Relaxed structures from a DFT study of Ga on Zn's site at the intrinsic stacking fault on (111) in ZnSe (F-43m)

They can include metastable forms and reference structures, such as a clean host or a free molecule. Learned potentials proposed many of the starting structures, and made any amorphous part.

A guest at one site (GaSe96Zn95, charge +1), relaxed in r2SCAN:
192
Lattice="12.0207 -6.9402 0 0 13.8803 0 0 0 26.1967" pbc="T T T"
Zn 10.031 -3.428 0.012
Zn 4.036 -0.032 0.011
Zn 1.989 3.513 0.012
Zn 9.974 3.462 0.012
Zn 7.984 6.908 0.012
Zn 2.046 10.402 0.012
Se 6.008 -3.468 2.443
Se 10.009 -3.465 2.448
Se -0.001 0.001 2.422
Se 4.014 0.006 2.448
Se 8.013 0.001 2.44
Se 2.011 3.475 2.448
Se 6.012 3.472 2.444
Se 10.017 3.462 2.448
Se 0 6.939 2.443
Se 4.006 6.941 2.44
Se 8.006 6.946 2.448
Se 2.003 10.402 2.448
Zn 8.003 -4.62 3.28
Zn 2.044 -1.179 3.269
Zn 6.02 -1.159 3.275
Zn 10.015 -1.145 3.276
Zn 4.017 2.32 3.279
Zn 8.005 2.307 3.276
Zn -0.001 2.363 3.269
Zn 2.005 5.795 3.276
Zn 5.999 5.781 3.276
Zn 9.975 5.76 3.269
Zn 0 9.243 3.279
Zn 4.015 9.247 3.275
Se 8.01 -4.624 5.719
Se 1.996 -1.152 5.705
Se 6.009 -1.154 5.717
Se 10.016 -1.157 5.717
Se 0 2.306 5.705
Se 4.009 2.316 5.719
Se 8.015 2.314 5.717
Se 2.004 5.783 5.717
Se 6.011 5.786 5.717
Se 10.024 5.789 5.705
Se 0 9.251 5.719
Se 4.005 9.254 5.717
Zn 10.012 -5.78 6.539
Zn 4.005 -2.312 6.535
Zn 8.012 -2.31 6.544
Zn 2.008 1.16 6.539
Zn 6.013 1.158 6.543
Zn 10.016 1.155 6.543
Zn 0 4.626 6.536
Zn 4.009 4.63 6.543
Zn 8.015 4.629 6.536
Zn 2.004 8.095 6.543
Zn 6.007 8.098 6.544
Zn 0 11.562 6.539
Se 10.018 -5.783 8.983
Se 4.004 -2.311 8.981
Se 8.013 -2.312 8.988
Se 2.003 1.157 8.983
Se 6.011 1.158 8.988
Se 10.017 1.157 8.988
Se 0 4.624 8.981
Se 4.008 4.628 8.988
Se 8.017 4.629 8.981
Se 2.003 8.097 8.988
Se 6.009 8.098 8.988
Se 0 11.568 8.983
Zn 6.007 -3.468 9.81
Zn 10.017 -3.469 9.811
Zn 0 0.001 9.81
Zn 4.007 0.001 9.811
Zn 8.014 0.001 9.813
Zn 2.004 3.471 9.811
Zn 6.013 3.473 9.81
Zn 10.018 3.471 9.81
Zn 0 6.938 9.81
Zn 4.007 6.941 9.813
Zn 8.014 6.941 9.811
Zn 2.003 10.411 9.811
Se 6.009 -3.469 12.265
Se 10.018 -3.47 12.266
Se 0 0.001 12.265
Se 4.007 0 12.266
Se 8.014 0.001 12.268
Se 2.003 3.47 12.266
Se 6.012 3.471 12.265
Se 10.017 3.471 12.266
Se 0 6.939 12.265
Se 4.007 6.941 12.268
Se 8.014 6.941 12.266
Se 2.003 10.411 12.266
Zn 10.017 -5.783 13.089
Zn 4.007 -2.313 13.09
Zn 8.013 -2.313 13.088
Zn 2.003 1.157 13.088
Zn 6.01 1.158 13.088
Zn 10.018 1.157 13.088
Zn 0 4.627 13.09
Zn 4.007 4.627 13.088
Zn 8.014 4.628 13.09
Zn 2.003 8.097 13.088
Zn 6.011 8.098 13.088
Zn 0 11.567 13.088
Se 10.017 -5.783 15.549
Se 8.014 -2.313 15.548
Se 2.004 1.157 15.549
Se 6.01 1.157 15.548
Se 10.018 1.157 15.548
Se 4.007 4.627 15.548
Se 2.003 8.097 15.548
Se 6.011 8.098 15.548
Se 0 11.567 15.549
Se 4.008 -2.313 15.551
Se 0 4.628 15.551
Se 8.013 4.627 15.551
Zn 6.012 -3.471 16.363
Zn 10.017 -3.469 16.36
Zn 0 0 16.358
Zn 4.008 0.001 16.36
Zn 8.014 0 16.359
Zn 2.004 3.471 16.36
Zn 6.009 3.47 16.363
Zn 10.017 3.47 16.36
Zn 0 6.943 16.363
Zn 4.007 6.941 16.359
Zn 8.013 6.941 16.36
Zn 2.004 10.41 16.36
Se 6.015 -3.472 18.823
Se 10.016 -3.468 18.821
Se 0 0 18.819
Se 4.01 0 18.821
Se 8.014 0 18.817
Se 2.005 3.472 18.821
Se 6.007 3.468 18.823
Se 10.016 3.468 18.821
Se 0 6.945 18.823
Se 4.007 6.94 18.817
Se 8.012 6.941 18.821
Se 2.005 10.408 18.821
Zn 8.018 -4.628 19.633
Zn 2.006 -1.158 19.615
Zn 6.014 -1.158 19.626
Zn 10.018 -1.153 19.626
Zn 0 2.316 19.615
Zn 4.004 2.312 19.633
Zn 8.011 2.312 19.626
Zn 2.004 5.787 19.626
Zn 6.008 5.782 19.626
Zn 10.015 5.783 19.615
Zn 0 9.258 19.633
Zn 4.01 9.252 19.626
Se 8.021 -4.63 22.104
Se 2.013 -1.162 22.086
Se 6.017 -1.16 22.09
Se 10.017 -1.149 22.09
Se 0 2.324 22.086
Se 4 2.31 22.103
Se 8.008 2.31 22.09
Se 2.004 5.791 22.09
Se 6.005 5.78 22.09
Se 10.008 5.779 22.086
Se 0 9.262 22.103
Se 4.013 9.251 22.09
Zn 10.03 -5.79 22.861
Zn 4.021 -2.321 22.896
Zn 8.021 -2.311 22.903
Zn 1.991 1.15 22.861
Zn 6.009 1.15 22.903
Zn 10.012 1.162 22.903
Zn 0 4.644 22.896
Zn 4 4.63 22.903
Zn 8 4.619 22.896
Zn 2.009 8.102 22.903
Zn 6.012 8.09 22.903
Zn 0 11.582 22.861
Se 10.034 -5.792 25.373
Se 4.018 -2.319 25.358
Se 8.022 -2.319 25.364
Se 1.987 1.148 25.373
Se 6.001 1.153 25.363
Se 10.019 1.168 25.363
Se -0.001 4.641 25.358
Se 3.998 4.621 25.363
Se 8.002 4.621 25.358
Se 2.002 8.108 25.363
Se 6.02 8.094 25.364
Se 0 11.587 25.373
Zn 6.023 -3.476 26.194
Ga 0 0 26.187
Zn 8.014 0.001 26.188
Zn 5.998 3.464 26.194
Zn 4.007 6.941 26.188
Zn 0 6.955 26.194
